Relaxed structures from a DFT study of OH adsorbed on Ni(111)

They can include metastable forms and reference structures, such as a clean host or a free molecule. Learned potentials proposed many of the starting structures, and made any amorphous part.

A slab (HNi64O, net moment 40 μB), relaxed in rev-vdW-DF2 with the first 32 atoms held:
66
Lattice="9.8909 0 0 -4.9455 8.5658 0 0 0 22.5" pbc="T T F"
Ni 0 0 6
Ni 2.473 0 6
Ni 4.946 0 6
Ni 7.418 0 6
Ni -1.236 2.141 6
Ni 1.236 2.141 6
Ni 3.709 2.141 6
Ni 6.182 2.141 6
Ni -2.473 4.283 6
Ni 0 4.283 6
Ni 2.473 4.283 6
Ni 4.946 4.283 6
Ni -3.709 6.424 6
Ni -1.236 6.424 6
Ni 1.236 6.424 6
Ni 3.709 6.424 6
Ni 0 1.428 8.019
Ni 2.473 1.428 8.019
Ni 4.946 1.428 8.019
Ni 7.418 1.428 8.019
Ni -1.236 3.569 8.019
Ni 1.236 3.569 8.019
Ni 3.709 3.569 8.019
Ni 6.182 3.569 8.019
Ni -2.473 5.71 8.019
Ni 0 5.71 8.019
Ni 2.473 5.71 8.019
Ni 4.946 5.71 8.019
Ni -3.709 7.852 8.019
Ni -1.236 7.852 8.019
Ni 1.236 7.852 8.019
Ni 3.709 7.852 8.019
Ni 1.242 0.709 10.026
Ni 3.713 0.711 10.024
Ni 6.183 0.71 10.024
Ni 8.655 0.709 10.026
Ni 0.004 2.852 10.032
Ni 2.479 2.852 10.026
Ni 7.419 2.852 10.027
Ni -1.233 4.996 10.027
Ni 1.24 4.997 10.026
Ni 3.717 4.997 10.042
Ni 6.181 4.997 10.042
Ni 0.004 7.137 10.024
Ni 4.949 7.13 10.041
Ni 4.95 2.873 10.06
Ni -2.486 7.125 10.059
Ni 2.492 7.126 10.059
Ni 0.002 0.042 12.008
Ni 2.487 0.013 12.025
Ni 4.948 -0.001 12.026
Ni 7.409 0.013 12.025
Ni -1.231 2.14 12.03
Ni 1.24 2.139 12.03
Ni 3.705 2.124 12.025
Ni 6.194 2.122 12.025
Ni -2.429 4.258 12.01
Ni 0.004 4.279 12.03
Ni 2.437 4.26 12.008
Ni -1.213 6.424 12.025
Ni 1.221 6.426 12.026
Ni 4.951 4.213 12.097
Ni -3.645 6.454 12.094
Ni 3.653 6.456 12.094
O 4.948 5.711 13.356
H 4.939 5.716 14.329

A slab (HNi64O, net moment 40.1 μB), relaxed in rev-vdW-DF2 with the first 32 atoms held:
66
Lattice="9.8909 0 0 -4.9455 8.5658 0 0 0 22.5" pbc="T T F"
Ni 0 0 6
Ni 2.473 0 6
Ni 4.946 0 6
Ni 7.418 0 6
Ni -1.236 2.141 6
Ni 1.236 2.141 6
Ni 3.709 2.141 6
Ni 6.182 2.141 6
Ni -2.473 4.283 6
Ni 0 4.283 6
Ni 2.473 4.283 6
Ni 4.946 4.283 6
Ni -3.709 6.424 6
Ni -1.236 6.424 6
Ni 1.236 6.424 6
Ni 3.709 6.424 6
Ni 0 1.428 8.019
Ni 2.473 1.428 8.019
Ni 4.946 1.428 8.019
Ni 7.418 1.428 8.019
Ni -1.236 3.569 8.019
Ni 1.236 3.569 8.019
Ni 3.709 3.569 8.019
Ni 6.182 3.569 8.019
Ni -2.473 5.71 8.019
Ni 0 5.71 8.019
Ni 2.473 5.71 8.019
Ni 4.946 5.71 8.019
Ni -3.709 7.852 8.019
Ni -1.236 7.852 8.019
Ni 1.236 7.852 8.019
Ni 3.709 7.852 8.019
Ni 3.713 0.711 10.029
Ni 6.186 0.711 10.031
Ni 8.661 0.711 10.026
Ni 2.47 2.847 10.039
Ni 0.008 2.855 10.044
Ni 4.948 2.855 10.027
Ni 7.422 2.856 10.026
Ni 1.231 4.99 10.038
Ni 3.711 4.994 10.024
Ni 6.191 4.998 10.024
Ni -2.467 7.137 10.03
Ni 0.003 7.136 10.029
Ni 2.478 7.133 10.027
Ni 4.954 7.139 10.024
Ni 1.242 0.732 10.062
Ni -1.215 4.986 10.063
Ni 3.734 2.132 12.021
Ni 6.175 2.137 12.027
Ni 8.607 2.112 12.004
Ni 2.524 4.306 11.995
Ni 4.957 4.284 12.024
Ni 7.4 4.285 12.021
Ni -3.706 6.423 12.026
Ni -1.236 6.43 12.027
Ni 1.243 6.441 12.019
Ni 3.718 6.428 12.025
Ni 4.942 8.546 12.021
Ni -2.463 8.557 12.027
Ni 0.003 8.563 12.031
Ni 2.471 8.554 12.028
Ni 1.251 2.111 12.125
Ni -0.019 4.3 12.122
O 0.693 3.252 13.573
H 1.369 3.649 14.156

A slab (HNi64O, net moment 40.2 μB), relaxed in rev-vdW-DF2 with the first 32 atoms held:
66
Lattice="9.8909 0 0 -4.9455 8.5658 0 0 0 22.5" pbc="T T F"
Ni 0 0 6
Ni 2.473 0 6
Ni 4.946 0 6
Ni 7.418 0 6
Ni -1.236 2.141 6
Ni 1.236 2.141 6
Ni 3.709 2.141 6
Ni 6.182 2.141 6
Ni -2.473 4.283 6
Ni 0 4.283 6
Ni 2.473 4.283 6
Ni 4.946 4.283 6
Ni -3.709 6.424 6
Ni -1.236 6.424 6
Ni 1.236 6.424 6
Ni 3.709 6.424 6
Ni 0 1.428 8.019
Ni 2.473 1.428 8.019
Ni 4.946 1.428 8.019
Ni 7.418 1.428 8.019
Ni -1.236 3.569 8.019
Ni 1.236 3.569 8.019
Ni 3.709 3.569 8.019
Ni 6.182 3.569 8.019
Ni -2.473 5.71 8.019
Ni 0 5.71 8.019
Ni 2.473 5.71 8.019
Ni 4.946 5.71 8.019
Ni -3.709 7.852 8.019
Ni -1.236 7.852 8.019
Ni 1.236 7.852 8.019
Ni 3.709 7.852 8.019
Ni 1.239 0.713 10.027
Ni 3.72 0.705 10.046
Ni 6.184 0.712 10.035
Ni 8.648 0.704 10.046
Ni 4.958 2.85 10.046
Ni 7.41 2.849 10.046
Ni 0 2.853 10.02
Ni 2.477 2.852 10.019
Ni -1.233 4.995 10.027
Ni 1.238 4.998 10.02
Ni 3.711 4.995 10.027
Ni 6.185 4.995 10.028
Ni -2.47 7.136 10.028
Ni 0.001 7.148 10.046
Ni 2.477 7.148 10.045
Ni 4.949 7.136 10.028
Ni 1.239 2.143 12.023
Ni -1.196 2.159 12.008
Ni 3.674 2.162 12.008
Ni -2.466 4.295 12.025
Ni 0.003 4.282 12.023
Ni 2.473 4.28 12.023
Ni 4.944 4.297 12.024
Ni -3.706 6.423 12.031
Ni -1.244 6.413 12.025
Ni 1.241 6.381 12.008
Ni 3.723 6.412 12.025
Ni -4.928 8.56 12.025
Ni -2.486 8.56 12.024
Ni 6.181 2.185 12.1
Ni -0.038 8.545 12.1
Ni 2.518 8.539 12.104
O 6.188 0.71 13.399
H 6.193 0.704 14.373

A slab (HNi64O, net moment 40.2 μB), relaxed in rev-vdW-DF2 with the first 32 atoms held:
66
Lattice="9.8909 0 0 -4.9455 8.5658 0 0 0 22.5" pbc="T T F"
Ni 0 0 6
Ni 2.473 0 6
Ni 4.946 0 6
Ni 7.418 0 6
Ni -1.236 2.141 6
Ni 1.236 2.141 6
Ni 3.709 2.141 6
Ni 6.182 2.141 6
Ni -2.473 4.283 6
Ni 0 4.283 6
Ni 2.473 4.283 6
Ni 4.946 4.283 6
Ni -3.709 6.424 6
Ni -1.236 6.424 6
Ni 1.236 6.424 6
Ni 3.709 6.424 6
Ni 0 1.428 8.019
Ni 2.473 1.428 8.019
Ni 4.946 1.428 8.019
Ni 7.418 1.428 8.019
Ni -1.236 3.569 8.019
Ni 1.236 3.569 8.019
Ni 3.709 3.569 8.019
Ni 6.182 3.569 8.019
Ni -2.473 5.71 8.019
Ni 0 5.71 8.019
Ni 2.473 5.71 8.019
Ni 4.946 5.71 8.019
Ni -3.709 7.852 8.019
Ni -1.236 7.852 8.019
Ni 1.236 7.852 8.019
Ni 3.709 7.852 8.019
Ni 1.24 0.714 10.02
Ni 3.712 0.711 10.028
Ni 6.186 0.712 10.028
Ni 8.659 0.711 10.027
Ni 0.002 2.865 10.045
Ni 2.479 2.865 10.046
Ni 4.95 2.852 10.028
Ni 7.422 2.853 10.028
Ni -1.225 4.987 10.046
Ni 1.24 4.995 10.033
Ni 3.704 4.987 10.046
Ni 6.186 4.995 10.028
Ni -2.467 7.135 10.02
Ni 0.014 7.132 10.046
Ni 2.466 7.131 10.046
Ni 4.947 7.135 10.02
Ni 4.945 0.013 12.024
Ni 7.426 0.011 12.025
Ni 1.242 2.097 12.008
Ni 3.725 2.128 12.025
Ni 6.186 2.138 12.031
Ni 8.649 2.129 12.025
Ni 4.964 4.275 12.025
Ni 7.406 4.277 12.024
Ni -3.706 6.425 12.023
Ni -1.271 6.444 12.008
Ni 3.75 6.441 12.008
Ni -4.942 8.563 12.023
Ni -2.472 8.562 12.023
Ni -0.038 4.26 12.097
Ni 2.519 4.256 12.103
Ni 1.237 6.467 12.099
O 1.242 4.991 13.397
H 1.245 4.984 14.371
